Relaxed point defects in LaYO3 (Ibca)

Each is one defect in a periodic cell, named by the atoms that it adds and removes. Nearby atoms may have rearranged, and its site needn't be the most stable one. Unless it was free, the lattice is the bulk crystal's, which may come from another functional.

One interstitial K atom (KLa16O48Y16, charge +1), loosely relaxed in r2SCAN:
81
Lattice="-10.9721 0 0 0 -10.9907 0 0 0 11.0229" pbc="T T T"
La -2.744 -7.946 0.001
La -8.208 -3.054 0.001
La 0 -0.01 -0.001
O -1.453 -4.043 1.144
O -4.01 -9.578 1.211
O -7.026 -6.94 1.202
O -9.422 -1.403 1.187
O -9.916 -9.435 1.471
O -1.053 -7.001 1.482
O -6.544 -3.965 1.471
O -4.407 -1.549 1.475
O -6.964 -9.907 1.619
O -4.011 -6.577 1.564
O -9.515 -4.369 1.638
O -1.431 -1.113 1.662
Y -5.621 -8.372 2.348
Y -10.927 -2.723 2.412
Y -2.222 -5.375 2.655
Y -8.599 -0.019 2.748
Y -3.103 -10.977 2.763
Y -7.87 -5.517 2.761
Y -5.475 -2.752 3.05
Y -0.006 -8.242 3.069
O -9.545 -6.651 3.85
O -4.015 -4.291 3.836
O -1.452 -9.851 3.91
O -6.919 -1.12 3.853
O -4.43 -9.416 4.034
O -1.032 -3.933 3.985
O -9.891 -1.549 4.014
O -6.623 -7.036 4.065
K -4.132 -6.786 4.076
O -9.445 -9.615 4.3
O -1.532 -6.888 4.318
O -7.046 -4.085 4.309
O -3.93 -1.377 4.309
La -8.249 -7.991 5.51
La -10.955 -5.5 5.502
La -2.734 -3.056 5.483
La -8.249 -2.422 5.496
La -10.961 -0.042 5.504
La -5.473 -0.007 5.502
La -2.638 -8.64 5.661
La -5.808 -5.278 5.872
O -7.016 -9.624 6.711
O -4.028 -6.848 6.686
O -9.392 -4.12 6.7
O -1.53 -1.411 6.708
O -1.026 -9.496 7.037
O -9.93 -7.069 6.985
O -4.401 -3.896 7.023
O -6.551 -1.59 6.976
O -4.011 -9.864 7.193
O -1.424 -4.373 7.152
O -9.537 -1.149 7.163
O -6.99 -6.678 7.257
Y -0.002 -2.761 7.95
Y -5.482 -8.271 7.958
Y -8.633 -5.499 8.296
Y -3.078 -5.503 8.265
Y -2.364 -0.051 8.3
Y -7.878 -0.014 8.261
Y -10.958 -8.26 8.592
Y -5.482 -2.717 8.606
O -6.916 -4.359 9.307
O -9.531 -9.87 9.358
O -1.434 -6.652 9.35
O -4.041 -1.139 9.377
O -6.559 -9.451 9.541
O -4.395 -7.075 9.523
O -9.886 -3.941 9.536
O -1.069 -1.578 9.54
O -1.539 -9.618 9.838
O -9.447 -6.907 9.821
O -3.934 -4.116 9.827
O -7.017 -1.399 9.814
La -8.254 -8.559 10.987
La -10.943 -5.495 10.992
La -5.482 -5.52 11.001
La -2.743 -2.447 11.021
La -5.478 -0.02 10.993

One interstitial K atom (KLa16O48Y16, charge -1), loosely relaxed in r2SCAN:
81
Lattice="-10.9721 0 0 0 -10.9907 0 0 0 11.0229" pbc="T T T"
La -5.466 -5.518 0.026
La -8.202 -3.06 0.042
O -1.451 -4.055 1.105
O -3.996 -9.601 1.189
O -7.012 -6.955 1.208
O -9.435 -1.395 1.212
O -9.916 -9.44 1.466
O -1.021 -7.015 1.458
O -6.539 -3.964 1.503
O -4.415 -1.548 1.47
O -6.959 -9.933 1.609
O -3.979 -6.613 1.594
O -1.441 -1.116 1.641
O -9.525 -4.378 1.651
Y -5.615 -8.397 2.348
Y -10.935 -2.727 2.421
Y -2.227 -5.386 2.628
Y -3.096 -10.988 2.75
Y -7.866 -5.525 2.771
Y -8.587 -0.043 2.779
Y -10.968 -8.249 3.063
Y -5.477 -2.754 3.056
O -3.956 -4.253 3.744
O -9.562 -6.646 3.846
O -1.433 -9.871 3.889
O -6.903 -1.121 3.861
O -4.408 -9.402 4.017
O -6.654 -7.101 4.018
O -1.043 -3.946 3.969
O -9.906 -1.57 4.017
K -4.168 -6.746 4.125
O -9.438 -9.613 4.302
O -1.553 -6.905 4.286
O -7.046 -4.089 4.255
O -3.924 -1.355 4.309
La -5.483 -10.976 5.499
La -8.247 -7.969 5.518
La -0.024 -5.504 5.508
La -2.751 -3.06 5.474
La -10.927 -0.072 5.503
La -2.623 -8.644 5.643
La -8.169 -2.475 5.637
La -5.84 -5.241 5.91
O -7.015 -9.583 6.707
O -3.967 -6.905 6.73
O -9.614 -4.052 6.673
O -1.538 -1.405 6.702
O -1.006 -9.487 7.025
O -9.921 -7.039 6.969
O -4.33 -3.902 7.016
O -6.527 -1.411 7.016
O -4.001 -9.865 7.173
O -1.464 -4.376 7.161
O -9.541 -1.126 7.208
O -6.97 -6.738 7.279
Y -0.028 -2.756 7.942
Y -5.467 -8.261 7.963
Y -8.547 -5.34 8.209
Y -7.865 -10.982 8.255
Y -3.082 -5.511 8.259
Y -2.382 -0.051 8.29
Y -5.643 -2.841 8.54
Y -10.934 -8.225 8.575
O -9.534 -9.841 9.361
O -1.42 -6.649 9.353
O -4.052 -1.139 9.357
O -6.556 -9.452 9.544
O -9.88 -3.894 9.531
O -1.1 -1.566 9.547
O -4.385 -7.096 9.56
O -6.939 -4.42 9.569
O -1.528 -9.619 9.827
O -9.413 -6.885 9.8
O -3.95 -4.142 9.817
O -7.06 -1.411 9.813
La -5.473 -0.051 10.949
La -8.249 -8.54 10.977
La -2.725 -7.958 11.02
La -10.903 -5.498 10.955
La -2.781 -2.464 10.989
La -10.961 -0.019 11.008

One interstitial K atom (KLa16O48Y16, atomic moments summing to 0.5 μB), loosely relaxed in r2SCAN:
81
Lattice="-10.9721 0 0 0 -10.9907 0 0 0 11.0229" pbc="T T T"
La -2.731 -7.951 0
La -5.466 -5.526 0.007
La -8.209 -3.055 0.031
O -1.45 -4.047 1.124
O -4.001 -9.595 1.193
O -7.019 -6.945 1.201
O -9.431 -1.394 1.204
O -9.913 -9.435 1.465
O -1.031 -7.009 1.465
O -6.539 -3.968 1.484
O -4.412 -1.549 1.471
O -6.959 -9.917 1.615
O -3.992 -6.608 1.591
O -9.522 -4.377 1.644
O -1.433 -1.117 1.656
Y -5.611 -8.38 2.344
Y -10.923 -2.725 2.424
Y -2.224 -5.381 2.64
Y -3.097 -10.983 2.753
Y -7.873 -5.529 2.765
Y -8.588 -0.035 2.768
Y -5.476 -2.754 3.05
Y -0.004 -8.251 3.061
O -9.562 -6.654 3.846
O -3.97 -4.259 3.769
O -1.44 -9.867 3.901
O -6.912 -1.123 3.867
O -4.412 -9.4 4.019
O -6.645 -7.075 4.038
O -1.034 -3.94 3.977
O -9.875 -1.575 4.032
K -4.164 -6.744 4.116
O -9.439 -9.616 4.301
O -1.552 -6.902 4.296
O -7.043 -4.095 4.259
O -3.928 -1.359 4.31
La -5.48 -10.974 5.494
La -8.249 -7.978 5.513
La -0.015 -5.506 5.499
La -2.738 -3.051 5.471
La -10.936 -0.063 5.505
La -2.636 -8.644 5.646
La -8.182 -2.488 5.588
La -5.852 -5.243 5.913
O -7.016 -9.597 6.708
O -4 -6.873 6.718
O -9.55 -4.084 6.692
O -1.533 -1.406 6.702
O -1.016 -9.491 7.027
O -9.927 -7.049 6.975
O -4.352 -3.892 7.015
O -6.534 -1.463 7.002
O -4.006 -9.868 7.183
O -1.455 -4.377 7.154
O -9.532 -1.146 7.186
O -6.982 -6.721 7.281
Y -0.024 -2.76 7.943
Y -5.47 -8.267 7.963
Y -8.58 -5.41 8.242
Y -7.869 -10.987 8.258
Y -3.082 -5.506 8.266
Y -2.378 -0.055 8.295
Y -10.945 -8.242 8.58
Y -5.563 -2.782 8.558
O -1.424 -6.651 9.349
O -9.535 -9.851 9.361
O -4.06 -1.156 9.355
O -6.555 -9.454 9.545
O -4.388 -7.091 9.548
O -6.924 -4.389 9.472
O -9.879 -3.914 9.531
O -1.088 -1.569 9.546
O -1.539 -9.621 9.83
O -9.42 -6.88 9.795
O -3.946 -4.125 9.823
O -7.039 -1.409 9.81
La -8.251 -8.544 10.977
La -10.925 -5.494 10.97
La -2.761 -2.453 11.004
La -10.969 -0.013 11.015
La -5.478 -0.038 10.972
